Relaxed surfaces of Ni8Cu3Ga4Sn2Ge2 (Pm)

Miller indices refer to the conventional cell with roughly a = 7.8 Å, b = 5.0 Å, c = 7.7 Å, beta = 120.2°. A slab's termination, or an adsorbate's site, needn't be the most stable one. Unless it was free, the lattice is the bulk crystal's, which may come from another functional.

A (001) slab (6 Cu, 8 Ga, 4 Ge, 16 Ni and 4 Sn atoms), relaxed in r2SCAN with the first 19 atoms held:
38
Lattice="5.0651 0 0 0 7.638 0 0 0 26.5143" pbc="T T F"
Sn 2.533 7.457 5.721
Sn 2.533 3.909 6.01
Cu 0 7.499 6.071
Ni 0 3.877 6.251
Cu 1.236 1.859 7.162
Cu 3.83 1.859 7.162
Ni 1.263 5.741 7.343
Ni 3.803 5.741 7.343
Ni 2.533 0.072 8.375
Ga 0 3.903 8.496
Ga 0 7.555 8.513
Ge 2.533 5.627 9.505
Ge 2.533 1.959 9.705
Ni 1.263 3.818 10.462
Ni 3.802 3.818 10.462
Ni 1.29 7.626 10.561
Ni 3.775 7.626 10.561
Ga 0 5.739 11.302
Ga 0 1.884 11.354
Sn 2.533 3.727 12.679
Sn 2.533 0.081 12.844
Cu 0 3.836 12.825
Ni 0 7.607 12.803
Ni 1.248 1.93 14.144
Ni 3.817 1.93 14.144
Cu 1.243 5.741 14.148
Cu 3.822 5.741 14.148
Ga 0 0.108 15.149
Ni 2.533 3.873 15.174
Ga 0 3.728 15.282
Ge 2.533 1.829 16.351
Ge 2.533 5.696 16.635
Ni 1.275 7.609 17.112
Ni 3.79 7.609 17.112
Ni 1.267 3.749 17.313
Ni 3.798 3.749 17.313
Ga 0 5.705 17.717
Ga 0 1.833 17.775

A (001) slab with H added as an adsorbate (12 Cu, 16 Ga, 8 Ge, 1 H, 32 Ni and 8 Sn atoms), relaxed in r2SCAN with the first 38 atoms held:
77
Lattice="5.0651 7.638 0 -5.0651 7.638 0 0 0 26.5143" pbc="T T F"
Ga 0 1.825 6.24
Ga 0 9.463 6.24
Ga 0 5.693 6.31
Ga 0 13.331 6.31
Ni -1.267 3.737 6.719
Ni 1.267 3.737 6.719
Ni -1.267 11.375 6.719
Ni 1.267 11.375 6.719
Ni -3.787 7.601 6.901
Ni -1.278 7.601 6.901
Ni 1.278 7.601 6.901
Ni 3.787 7.601 6.901
Ge -2.533 5.687 7.395
Ge 2.533 5.687 7.395
Ge -2.533 9.454 7.693
Ge 2.533 9.454 7.693
Ga 0 3.711 8.745
Ga 0 11.349 8.745
Ga 0 0.117 8.853
Ni -2.533 3.866 8.86
Ni 2.533 3.866 8.86
Ga 0 7.755 8.853
Ni -1.248 1.927 9.923
Ni 1.248 1.927 9.923
Cu -1.241 5.731 9.905
Cu 1.241 5.731 9.905
Ni -1.248 9.565 9.923
Ni 1.248 9.565 9.923
Cu -1.241 13.369 9.905
Cu 1.241 13.369 9.905
Cu 0 3.839 11.187
Ni 0 7.609 11.169
Sn -2.533 7.706 11.18
Sn 2.533 7.706 11.18
Cu 0 11.477 11.187
Ni 0 15.247 11.169
Sn -2.533 11.357 11.354
Sn 2.533 11.357 11.354
Ga 0.001 1.881 12.657
Ga 0 5.743 12.718
Ga 0 9.524 12.659
Ga -0.001 13.383 12.716
Ni -1.268 3.818 13.531
Ni 1.269 3.818 13.53
Ni -3.773 7.631 13.469
Ni -1.291 7.632 13.461
Ni 1.292 7.633 13.46
Ni 3.774 7.632 13.469
Ni -1.268 11.459 13.533
Ni 1.269 11.459 13.533
Ge -2.53 9.609 14.368
Ge 2.531 9.609 14.368
Ge -2.527 5.62 14.563
Ge 2.527 5.62 14.563
Ga 0.001 3.894 15.501
Ga 0 7.555 15.496
Ga 0.001 11.603 15.5
Ga 0.001 15.185 15.511
Ni -2.522 7.696 15.658
Ni 2.522 7.696 15.659
Ni -3.799 5.76 16.723
Ni 3.799 5.76 16.723
Cu -1.233 1.878 16.821
Cu 1.233 1.878 16.822
Ni -1.27 5.771 16.753
Ni 1.27 5.771 16.753
Cu -1.238 9.528 16.799
Cu 1.238 9.528 16.798
Ni 0 3.851 17.758
Ni 0 11.512 17.754
H 0 5.543 17.856
Sn -2.548 3.888 18.02
Sn 2.549 3.887 18.02
Cu 0 7.64 17.959
Cu 0 15.179 17.96
Sn -2.547 7.547 18.321
Sn 2.548 7.547 18.322

A (001) slab with H added as an adsorbate (12 Cu, 16 Ga, 8 Ge, 1 H, 32 Ni and 8 Sn atoms), relaxed in r2SCAN with the first 38 atoms held:
77
Lattice="5.0651 7.638 0 -5.0651 7.638 0 0 0 26.5143" pbc="T T F"
Sn -2.533 7.457 5.721
Sn 2.533 7.457 5.721
Sn -2.533 3.909 6.01
Sn 2.533 3.909 6.01
Cu 0 7.499 6.071
Cu 0 15.137 6.071
Ni 0 3.877 6.251
Ni 0 11.515 6.251
Cu -3.83 9.497 7.162
Cu -1.236 9.497 7.162
Cu 1.236 9.497 7.162
Cu 3.83 9.497 7.162
Ni -3.803 5.741 7.343
Ni -1.263 5.741 7.343
Ni 1.263 5.741 7.343
Ni 3.803 5.741 7.343
Ni -2.533 7.71 8.375
Ni 2.533 7.71 8.375
Ga 0 3.903 8.496
Ga 0 7.555 8.513
Ga 0 11.541 8.496
Ga 0 15.193 8.513
Ge -2.533 5.627 9.505
Ge 2.533 5.627 9.505
Ge -2.533 9.597 9.705
Ge 2.533 9.597 9.705
Ni -1.263 3.818 10.462
Ni 1.263 3.818 10.462
Ni -1.263 11.456 10.462
Ni 1.263 11.456 10.462
Ni -3.775 7.626 10.561
Ni -1.29 7.626 10.561
Ni 1.29 7.626 10.561
Ni 3.775 7.626 10.561
Ga 0 5.739 11.302
Ga 0 13.377 11.302
Ga 0 1.884 11.354
Ga 0 9.522 11.354
Sn -2.533 11.352 12.669
Sn 2.533 11.364 12.683
Cu -0.001 3.838 12.842
Ni -0.001 7.607 12.799
Sn -2.533 7.706 12.841
Sn 2.533 7.732 12.843
Cu 0.001 11.476 12.842
Ni 0.001 15.245 12.799
Ni 1.246 1.928 14.126
Cu 1.244 5.735 14.126
Ni -1.246 9.566 14.126
Cu -1.244 13.373 14.126
Ni -1.249 1.936 14.152
Cu -1.243 5.741 14.168
Ni 1.249 9.574 14.152
Cu 1.243 13.379 14.168
Ga -0.009 0.109 15.142
Ga 0.009 7.747 15.142
Ni -2.533 3.871 15.179
Ni 2.533 3.866 15.166
Ga 0.023 3.718 15.313
Ga -0.023 11.356 15.313
Ge -2.533 9.443 16.305
Ge 2.533 9.466 16.36
Ge -2.533 5.693 16.64
Ge 2.533 5.719 16.576
Ni -3.791 7.604 17.091
Ni -1.275 7.604 17.091
Ni 1.272 7.612 17.106
Ni 3.793 7.612 17.106
Ni -1.255 3.746 17.315
Ni 1.255 11.384 17.315
Ni 1.31 3.753 17.418
Ni -1.31 11.391 17.418
Ga 0.005 5.704 17.731
Ga -0.005 13.342 17.731
Ga 0.018 1.833 17.796
Ga -0.018 9.471 17.796
H -2.533 11.285 18.475

A (001) slab with H added as an adsorbate (12 Cu, 16 Ga, 8 Ge, 1 H, 32 Ni and 8 Sn atoms), relaxed in r2SCAN with the first 38 atoms held:
77
Lattice="5.0651 7.638 0 -5.0651 7.638 0 0 0 26.5143" pbc="T T F"
Ga 0 1.825 6.24
Ga 0 9.463 6.24
Ga 0 5.693 6.31
Ga 0 13.331 6.31
Ni -1.267 3.737 6.719
Ni 1.267 3.737 6.719
Ni -1.267 11.375 6.719
Ni 1.267 11.375 6.719
Ni -3.787 7.601 6.901
Ni -1.278 7.601 6.901
Ni 1.278 7.601 6.901
Ni 3.787 7.601 6.901
Ge -2.533 5.687 7.395
Ge 2.533 5.687 7.395
Ge -2.533 9.454 7.693
Ge 2.533 9.454 7.693
Ga 0 3.711 8.745
Ga 0 11.349 8.745
Ga 0 0.117 8.853
Ni -2.533 3.866 8.86
Ni 2.533 3.866 8.86
Ga 0 7.755 8.853
Ni -1.248 1.927 9.923
Ni 1.248 1.927 9.923
Cu -1.241 5.731 9.905
Cu 1.241 5.731 9.905
Ni -1.248 9.565 9.923
Ni 1.248 9.565 9.923
Cu -1.241 13.369 9.905
Cu 1.241 13.369 9.905
Cu 0 3.839 11.187
Ni 0 7.609 11.169
Sn -2.533 7.706 11.18
Sn 2.533 7.706 11.18
Cu 0 11.477 11.187
Ni 0 15.247 11.169
Sn -2.533 11.357 11.354
Sn 2.533 11.357 11.354
Ga 0 1.877 12.656
Ga 0 5.75 12.703
Ga 0 9.521 12.657
Ga 0 13.382 12.719
Ni -1.267 3.814 13.512
Ni 1.267 3.813 13.513
Ni -3.777 7.63 13.473
Ni -1.29 7.634 13.479
Ni 1.29 7.634 13.479
Ni 3.777 7.631 13.473
Ni -1.268 11.458 13.537
Ni 1.268 11.458 13.538
Ge -2.538 9.611 14.352
Ge 2.538 9.611 14.353
Ge -2.508 5.658 14.498
Ge 2.507 5.658 14.498
Ga -0.001 3.98 15.465
Ga 0 7.6 15.543
Ga 0 11.423 15.514
Ga 0 15.222 15.549
Ni -2.544 7.744 15.679
Ni 2.543 7.744 15.679
Ni -1.26 5.731 16.643
Ni 1.259 5.731 16.643
Ni -1.274 13.333 16.559
Ni 1.273 13.333 16.559
Cu -3.817 9.409 17.012
Cu 3.816 9.409 17.012
Cu -1.23 9.466 16.972
Cu 1.229 9.466 16.973
Ni -0.001 3.845 17.729
Ni -0.001 11.561 17.765
Sn -2.546 3.94 17.988
Sn 2.545 3.94 17.987
Cu -0.001 7.41 17.996
Cu -0.001 14.791 18.044
H -0.001 2.304 18.135
Sn -2.535 7.355 18.331
Sn 2.533 7.355 18.331

A (001) slab with CH3 added as an adsorbate (1 C, 12 Cu, 16 Ga, 8 Ge, 3 H, 32 Ni and 8 Sn atoms), relaxed in r2SCAN with the first 38 atoms held:
80
Lattice="5.0651 7.638 0 -5.0651 7.638 0 0 0 26.5143" pbc="T T F"
Ga 0 1.825 6.24
Ga 0 9.463 6.24
Ga 0 5.693 6.31
Ga 0 13.331 6.31
Ni -1.267 3.737 6.719
Ni 1.267 3.737 6.719
Ni -1.267 11.375 6.719
Ni 1.267 11.375 6.719
Ni -3.787 7.601 6.901
Ni -1.278 7.601 6.901
Ni 1.278 7.601 6.901
Ni 3.787 7.601 6.901
Ge -2.533 5.687 7.395
Ge 2.533 5.687 7.395
Ge -2.533 9.454 7.693
Ge 2.533 9.454 7.693
Ga 0 3.711 8.745
Ga 0 11.349 8.745
Ga 0 0.117 8.853
Ni -2.533 3.866 8.86
Ni 2.533 3.866 8.86
Ga 0 7.755 8.853
Ni -1.248 1.927 9.923
Ni 1.248 1.927 9.923
Cu -1.241 5.731 9.905
Cu 1.241 5.731 9.905
Ni -1.248 9.565 9.923
Ni 1.248 9.565 9.923
Cu -1.241 13.369 9.905
Cu 1.241 13.369 9.905
Cu 0 3.839 11.187
Ni 0 7.609 11.169
Sn -2.533 7.706 11.18
Sn 2.533 7.706 11.18
Cu 0 11.477 11.187
Ni 0 15.247 11.169
Sn -2.533 11.357 11.354
Sn 2.533 11.357 11.354
Ga 0.007 1.883 12.661
Ga 0.01 5.744 12.712
Ga -0.007 9.521 12.661
Ga -0.01 13.382 12.712
Ni -1.268 3.818 13.516
Ni 1.274 3.818 13.548
Ni -3.777 7.624 13.467
Ni -1.288 7.624 13.467
Ni 1.289 7.637 13.466
Ni 3.776 7.637 13.466
Ni -1.274 11.456 13.548
Ni 1.268 11.456 13.515
Ge -2.532 9.601 14.361
Ge 2.533 9.617 14.384
Ge 2.533 5.637 14.548
Ge -2.532 5.628 14.555
Ga -0.035 3.963 15.486
Ga 0.003 7.557 15.523
Ga 0.035 11.602 15.486
Ga -0.003 15.195 15.523
Ni -2.533 7.714 15.654
Ni 2.533 7.698 15.653
Ni 1.263 5.73 16.724
Ni -3.8 5.769 16.711
Ni -1.265 5.77 16.711
Ni -1.264 13.368 16.724
Cu 1.247 1.887 16.884
Cu -1.247 9.525 16.883
Cu 1.237 9.487 16.853
Cu 3.829 9.487 16.854
Ni -0.025 3.864 17.72
Ni 0.025 11.501 17.72
Sn -2.532 3.911 17.975
Cu 0.001 7.523 17.972
Cu 0 15.159 17.973
Sn 2.533 3.904 18.143
Sn -2.532 7.524 18.305
Sn 2.533 7.45 18.298
C 2.532 3.94 20.331
H 1.659 4.49 20.678
H -2.574 10.553 20.694
H -1.626 12.064 20.684

A (001) slab with CH3 added as an adsorbate (1 C, 12 Cu, 16 Ga, 8 Ge, 3 H, 32 Ni and 8 Sn atoms), relaxed in r2SCAN with the first 38 atoms held:
80
Lattice="5.0651 7.638 0 -5.0651 7.638 0 0 0 26.5143" pbc="T T F"
Ga 0 1.825 6.24
Ga 0 9.463 6.24
Ga 0 5.693 6.31
Ga 0 13.331 6.31
Ni -1.267 3.737 6.719
Ni 1.267 3.737 6.719
Ni -1.267 11.375 6.719
Ni 1.267 11.375 6.719
Ni -3.787 7.601 6.901
Ni -1.278 7.601 6.901
Ni 1.278 7.601 6.901
Ni 3.787 7.601 6.901
Ge -2.533 5.687 7.395
Ge 2.533 5.687 7.395
Ge -2.533 9.454 7.693
Ge 2.533 9.454 7.693
Ga 0 3.711 8.745
Ga 0 11.349 8.745
Ga 0 0.117 8.853
Ni -2.533 3.866 8.86
Ni 2.533 3.866 8.86
Ga 0 7.755 8.853
Ni -1.248 1.927 9.923
Ni 1.248 1.927 9.923
Cu -1.241 5.731 9.905
Cu 1.241 5.731 9.905
Ni -1.248 9.565 9.923
Ni 1.248 9.565 9.923
Cu -1.241 13.369 9.905
Cu 1.241 13.369 9.905
Cu 0 3.839 11.187
Ni 0 7.609 11.169
Sn -2.533 7.706 11.18
Sn 2.533 7.706 11.18
Cu 0 11.477 11.187
Ni 0 15.247 11.169
Sn -2.533 11.357 11.354
Sn 2.533 11.357 11.354
Ga 0.003 1.885 12.664
Ga 0.005 5.742 12.722
Ga -0.003 9.521 12.655
Ga -0.01 13.378 12.713
Ni -1.263 3.821 13.544
Ni -3.779 7.623 13.461
Ni -1.292 7.631 13.456
Ni 1.286 7.638 13.461
Ni 3.771 7.632 13.457
Ni -1.272 11.449 13.549
Ni 1.266 11.451 13.509
Ni 1.265 3.82 13.557
Ge -2.538 9.598 14.361
Ge 2.537 9.616 14.373
Ge -2.54 5.625 14.53
Ge 2.541 5.644 14.521
Ga -0.01 7.573 15.511
Ga 0.044 11.56 15.493
Ga -0.015 15.174 15.506
Ga -0.016 3.877 15.551
Ni -2.532 7.693 15.64
Ni 2.524 7.706 15.644
Ni 1.251 5.729 16.632
Ni -3.808 5.748 16.684
Ni -1.269 5.738 16.663
Ni 3.799 5.734 16.703
Cu 1.224 1.859 16.783
Cu 3.816 9.488 16.836
Cu -1.249 9.484 16.9
Cu 1.222 9.478 16.878
Ni -0.007 11.504 17.746
Ni -0.022 3.861 17.834
Sn -2.553 3.91 17.972
Sn 2.521 3.887 17.994
Cu -0.003 7.458 17.956
Cu -0.001 15.153 17.954
Sn 2.528 7.436 18.279
Sn -2.536 7.476 18.29
H 0.149 3.796 19.733
C 1.262 3.827 19.839
H 1.535 2.924 20.381
H 1.485 4.723 20.414

A (001) slab with CH3 added as an adsorbate (1 C, 12 Cu, 16 Ga, 8 Ge, 3 H, 32 Ni and 8 Sn atoms), relaxed in r2SCAN with the first 38 atoms held:
80
Lattice="5.0651 7.638 0 -5.0651 7.638 0 0 0 26.5143" pbc="T T F"
Sn -2.533 7.457 5.721
Sn 2.533 7.457 5.721
Sn -2.533 3.909 6.01
Sn 2.533 3.909 6.01
Cu 0 7.499 6.071
Cu 0 15.137 6.071
Ni 0 3.877 6.251
Ni 0 11.515 6.251
Cu -3.83 9.497 7.162
Cu -1.236 9.497 7.162
Cu 1.236 9.497 7.162
Cu 3.83 9.497 7.162
Ni -3.803 5.741 7.343
Ni -1.263 5.741 7.343
Ni 1.263 5.741 7.343
Ni 3.803 5.741 7.343
Ni -2.533 7.71 8.375
Ni 2.533 7.71 8.375
Ga 0 3.903 8.496
Ga 0 7.555 8.513
Ga 0 11.541 8.496
Ga 0 15.193 8.513
Ge -2.533 5.627 9.505
Ge 2.533 5.627 9.505
Ge -2.533 9.597 9.705
Ge 2.533 9.597 9.705
Ni -1.263 3.818 10.462
Ni 1.263 3.818 10.462
Ni -1.263 11.456 10.462
Ni 1.263 11.456 10.462
Ni -3.775 7.626 10.561
Ni -1.29 7.626 10.561
Ni 1.29 7.626 10.561
Ni 3.775 7.626 10.561
Ga 0 5.739 11.302
Ga 0 13.377 11.302
Ga 0 1.884 11.354
Ga 0 9.522 11.354
Sn -2.53 11.359 12.678
Sn 2.535 11.362 12.677
Cu 0.001 3.838 12.849
Ni -0.003 7.608 12.795
Sn -2.534 7.705 12.843
Sn 2.532 7.736 12.845
Cu 0.001 11.474 12.845
Ni -0.002 15.245 12.793
Ni 1.245 1.931 14.12
Cu 1.245 5.734 14.123
Ni -1.252 9.566 14.133
Ni 1.247 9.58 14.148
Cu -1.25 13.373 14.128
Ni -1.247 1.94 14.158
Cu -1.24 5.74 14.169
Cu 1.239 13.374 14.153
Ga -0.003 0.109 15.133
Ga 0.014 7.744 15.133
Ni -2.533 3.873 15.166
Ni 2.532 3.864 15.19
Ga 0.039 3.717 15.335
Ga -0.034 11.361 15.32
Ge -2.553 9.454 16.305
Ge 2.527 9.466 16.348
Ge -2.538 5.711 16.61
Ge 2.514 5.71 16.576
Ni -3.798 7.621 17.092
Ni -1.286 7.631 17.079
Ni 1.269 7.602 17.1
Ni 3.776 7.592 17.088
Ni -1.274 3.76 17.308
Ni 1.263 11.395 17.304
Ni 1.295 3.759 17.485
Ni -1.34 11.388 17.485
Ga -0.043 1.823 17.748
Ga -0.037 5.727 17.698
Ga 0.004 13.345 17.682
Ga 0.009 9.476 17.751
C -2.404 11.26 19.203
H 1.568 3.789 19.368
H -2.193 10.291 19.652
H -1.934 12.055 19.781
